Relaxed structures: P63/mmc Ti(0001) on I41/amd TaBO4(110)

13 cells of Ti(0001) on 4 of TaBO4(110), with [2-750] along [1-1-1]; the film is strained by +3.9% and −4.1% in the plane and −0.5% along its normal. The learned potential PET-MAD placed the film on the substrate, for up to three pairs of terminations. DFT then relaxed up to 6 Å on each side of the interface, with the rest of the substrate held and the rest of the film rigid, and the same atoms of each slab alone.

The interface (B32O128Ta32Ti65), relaxed in r2SCAN+rVV10:
257
Lattice="10.3469 0 0 -4.5286 9.3033 0 0 0 40.96" pbc="T T F"
O 3.895 1.042 6.631
O 9.069 1.042 6.631
O -0.968 3.603 6.62
O 4.205 3.603 6.62
O 1.631 5.694 6.631
O 6.804 5.694 6.631
O -3.233 8.255 6.62
O 1.941 8.255 6.62
B -1.131 2.325 7.358
B 4.042 2.325 7.358
B -3.395 6.976 7.358
B 1.778 6.976 7.358
Ta 2.587 0 7.614
Ta 7.76 0 7.614
Ta 0.322 4.652 7.614
Ta 5.496 4.652 7.614
O 2.8 2.049 8.244
O 7.974 2.049 8.244
O 0.536 6.701 8.244
O 5.709 6.701 8.244
O 0.099 2.61 8.259
O 5.273 2.61 8.259
O -2.165 7.262 8.259
O 3.008 7.262 8.259
O 1.189 0.375 8.955
O 6.362 0.375 8.955
O 1.716 4.28 8.962
O 6.889 4.28 8.962
O -1.075 5.027 8.955
O 4.098 5.027 8.955
O -0.548 8.931 8.962
O 4.625 8.931 8.962
B -0.001 0.002 9.746
B 5.173 0.002 9.746
Ta 1.455 2.327 9.71
Ta 6.629 2.327 9.71
B -2.265 4.653 9.746
B 2.908 4.653 9.746
Ta -0.809 6.979 9.71
Ta 4.364 6.979 9.71
O -0.147 1.224 10.519
O 5.026 1.224 10.519
O 3.062 3.428 10.513
O 8.235 3.428 10.513
O -2.412 5.875 10.519
O 2.762 5.875 10.519
O 0.797 8.079 10.513
O 5.971 8.079 10.513
O 2.436 1.226 11.124
O 7.61 1.226 11.124
O 0.475 3.426 11.127
O 5.648 3.426 11.127
O 0.172 5.877 11.124
O 5.345 5.877 11.124
O -1.79 8.077 11.127
O 3.384 8.077 11.127
B 2.587 0 11.912
B 7.76 0 11.912
Ta -1.132 2.326 11.912
Ta 4.041 2.326 11.912
B 0.322 4.652 11.912
B 5.496 4.652 11.912
Ta -3.396 6.977 11.912
Ta 1.777 6.977 11.912
O 3.762 0.398 12.697
O 8.935 0.398 12.697
O -0.853 4.253 12.697
O 4.321 4.253 12.697
O 1.498 5.05 12.697
O 6.671 5.05 12.697
O -3.117 8.905 12.697
O 2.056 8.905 12.697
O 0.279 1.927 13.32
O 5.453 1.927 13.32
O 2.63 2.724 13.32
O 7.803 2.724 13.32
O -1.985 6.579 13.32
O 3.188 6.579 13.32
O 0.366 7.376 13.32
O 5.539 7.376 13.32
Ta 0 0 14.105
Ta 5.173 0 14.105
B 1.455 2.326 14.105
B 6.628 2.326 14.105
Ta -2.264 4.652 14.105
Ta 2.909 4.652 14.105
B -0.81 6.977 14.105
B 4.364 6.977 14.105
O 1.611 1.095 14.89
O 6.784 1.095 14.89
O 1.298 3.557 14.89
O 6.472 3.557 14.89
O -0.653 5.746 14.89
O 4.52 5.746 14.89
O -0.966 8.209 14.89
O 4.207 8.209 14.89
O 4.198 1.095 15.513
O 9.371 1.095 15.513
O -1.288 3.557 15.513
O 3.885 3.557 15.513
O 1.933 5.746 15.513
O 7.107 5.746 15.513
O -3.553 8.209 15.513
O 1.621 8.209 15.513
Ta 2.587 0 16.298
Ta 7.76 0 16.298
B -1.132 2.326 16.298
B 4.041 2.326 16.298
Ta 0.322 4.652 16.298
Ta 5.496 4.652 16.298
B -3.396 6.977 16.298
B 1.777 6.977 16.298
O 2.866 1.927 17.083
O 8.04 1.927 17.083
O 0.043 2.724 17.083
O 5.217 2.724 17.083
O 0.602 6.579 17.083
O 5.775 6.579 17.083
O -2.221 7.376 17.083
O 2.952 7.376 17.083
O 1.175 0.398 17.706
O 6.349 0.398 17.706
O 1.734 4.253 17.706
O 6.907 4.253 17.706
O -1.089 5.05 17.706
O 4.085 5.05 17.706
O -0.53 8.905 17.706
O 4.643 8.905 17.706
B 0 0 18.491
B 5.173 0 18.491
Ta 1.455 2.326 18.491
Ta 6.628 2.326 18.491
B -2.264 4.652 18.491
B 2.909 4.652 18.491
Ta -0.81 6.977 18.491
Ta 4.364 6.977 18.491
O -0.162 1.23 19.263
O 5.012 1.223 19.274
O 3.078 3.427 19.267
O 8.246 3.418 19.266
O -2.412 5.883 19.285
O 2.753 5.877 19.289
O 0.796 8.079 19.291
O 5.968 8.076 19.282
O 2.416 1.22 19.889
O 7.585 1.22 19.882
O 0.504 3.418 19.895
O 5.673 3.434 19.887
O 0.168 5.89 19.919
O 5.348 5.886 19.91
O -1.79 8.073 19.927
O 3.38 8.058 19.922
Ta 4.059 2.33 20.635
B 2.541 0 20.716
Ta 9.202 2.309 20.652
B 0.338 4.652 20.686
B 5.524 4.663 20.7
Ta -3.4 6.989 20.725
Ta 1.77 6.98 20.709
B 3.225 9.3 20.694
O 3.691 0.427 21.523
O 8.906 0.414 21.459
O -0.797 4.211 21.47
O 4.382 4.25 21.504
O 1.463 5.056 21.512
O 6.674 5.063 21.503
O -3.128 8.893 21.523
O 2.082 8.911 21.508
O 2.613 2.699 22.002
O 0.287 1.897 22.085
O 5.428 2.01 22.082
O 7.808 2.721 22.059
O -1.947 6.581 22.138
O 5.489 7.344 22.131
O 3.149 6.544 22.173
O 0.389 7.414 22.191
B 1.368 2.554 22.563
Ta 5.131 0.06 22.846
B 6.645 2.376 22.81
Ta -2.177 4.653 22.843
Ta 2.955 4.624 22.867
B -0.781 6.975 22.933
B 4.316 6.976 22.9
Ta 5.705 9.257 22.943
O 6.68 1.223 23.691
O 1.365 3.392 23.651
O -0.489 5.705 23.68
O 4.02 8.215 23.667
O 6.587 3.562 23.782
O 4.59 5.837 23.855
O -1.085 8.075 23.877
O 1.301 0.789 24.118
Ti 7.553 0.188 25.102
Ti 2.528 2.062 25.085
Ti 5.36 2.348 25.13
Ti 0.44 4.268 25.148
Ti 6.233 5.22 25.161
Ti 1.657 6.89 25.173
Ti -2.941 8.479 25.262
Ti 8.098 3.244 25.373
Ti -1.483 6.119 25.373
Ti 4.884 7.519 25.385
Ti -0.205 1.338 25.471
Ti 3.531 4.861 25.5
Ti -0.115 8.99 25.477
Ti 2.72 7.899 27.43
Ti 2.606 0.267 27.489
Ti 5.667 0.913 27.498
Ti 8.306 1.566 27.537
Ti 0.931 2.502 27.452
Ti 3.732 2.897 27.482
Ti 6.398 3.746 27.48
Ti 1.704 5.176 27.529
Ti -3.019 6.646 27.513
Ti -0.059 7.247 27.498
Ti -1.083 4.418 27.558
Ti 4.656 5.903 27.647
Ti 5.667 8.839 27.603
Ti 7.213 0.452 29.838
Ti -0.299 1.167 29.838
Ti 2.537 1.883 29.838
Ti 5.372 2.598 29.838
Ti 8.207 3.314 29.838
Ti 0.696 4.03 29.838
Ti 3.531 4.745 29.838
Ti 6.366 5.461 29.838
Ti -1.145 6.177 29.838
Ti 1.69 6.892 29.838
Ti 4.525 7.608 29.838
Ti -2.986 8.323 29.838
Ti -0.151 9.039 29.838
Ti 2.664 0.142 32.182
Ti 5.499 0.858 32.182
Ti 8.335 1.573 32.182
Ti 0.823 2.289 32.182
Ti 3.658 3.005 32.182
Ti 6.494 3.72 32.182
Ti -1.018 4.436 32.182
Ti 1.817 5.152 32.182
Ti 4.653 5.867 32.182
Ti -2.859 6.583 32.182
Ti -0.024 7.299 32.182
Ti 2.812 8.014 32.182
Ti 5.647 8.73 32.182
Ti 7.17 0.422 34.351
Ti -0.341 1.138 34.351
Ti 2.494 1.853 34.351
Ti 5.329 2.569 34.351
Ti 8.165 3.284 34.351
Ti 0.653 4 34.351
Ti 3.488 4.716 34.351
Ti 6.324 5.431 34.351
Ti -1.188 6.147 34.351
Ti 1.647 6.863 34.351
Ti 4.483 7.578 34.351
Ti -3.029 8.294 34.351
Ti -0.193 9.009 34.351

The strained slab of P63/mmc Ti(0001) alone (Ti65), relaxed in r2SCAN+rVV10:
65
Lattice="10.3469 0 0 -4.5286 9.3033 0 0 0 22.4" pbc="T T F"
Ti 7.136 0.392 6.699
Ti -0.38 1.106 6.693
Ti 2.459 1.822 6.694
Ti 5.292 2.537 6.697
Ti 8.129 3.254 6.699
Ti 0.619 3.974 6.699
Ti 3.452 4.684 6.698
Ti 6.287 5.4 6.695
Ti -1.227 6.118 6.693
Ti 1.612 6.83 6.697
Ti 4.447 7.549 6.698
Ti -3.063 8.264 6.703
Ti -0.229 8.979 6.695
Ti 2.605 0.128 8.844
Ti 5.437 0.84 8.842
Ti 8.273 1.557 8.844
Ti 0.76 2.27 8.838
Ti 3.594 2.987 8.843
Ti 6.429 3.703 8.841
Ti -1.08 4.421 8.842
Ti 1.755 5.136 8.845
Ti 4.591 5.85 8.842
Ti -2.923 6.563 8.843
Ti -0.088 7.282 8.84
Ti 2.748 7.996 8.842
Ti 5.584 8.716 8.843
Ti 7.165 0.425 11.202
Ti -0.346 1.141 11.202
Ti 2.489 1.857 11.202
Ti 5.324 2.572 11.202
Ti 8.16 3.288 11.202
Ti 0.648 4.003 11.202
Ti 3.484 4.719 11.202
Ti 6.319 5.435 11.202
Ti -1.193 6.15 11.202
Ti 1.643 6.866 11.202
Ti 4.478 7.582 11.202
Ti -3.034 8.297 11.202
Ti -0.198 9.013 11.202
Ti 2.616 0.116 13.546
Ti 5.452 0.832 13.546
Ti 8.287 1.547 13.546
Ti 0.776 2.263 13.546
Ti 3.611 2.979 13.546
Ti 6.446 3.694 13.546
Ti -1.065 4.41 13.546
Ti 1.77 5.125 13.546
Ti 4.605 5.841 13.546
Ti -2.906 6.557 13.546
Ti -0.071 7.272 13.546
Ti 2.764 7.988 13.546
Ti 5.599 8.704 13.546
Ti 7.123 0.396 15.715
Ti -0.389 1.111 15.715
Ti 2.447 1.827 15.715
Ti 5.282 2.543 15.715
Ti 8.117 3.258 15.715
Ti 0.606 3.974 15.715
Ti 3.441 4.689 15.715
Ti 6.276 5.405 15.715
Ti -1.235 6.121 15.715
Ti 1.6 6.836 15.715
Ti 4.435 7.552 15.715
Ti -3.076 8.268 15.715
Ti -0.241 8.983 15.715
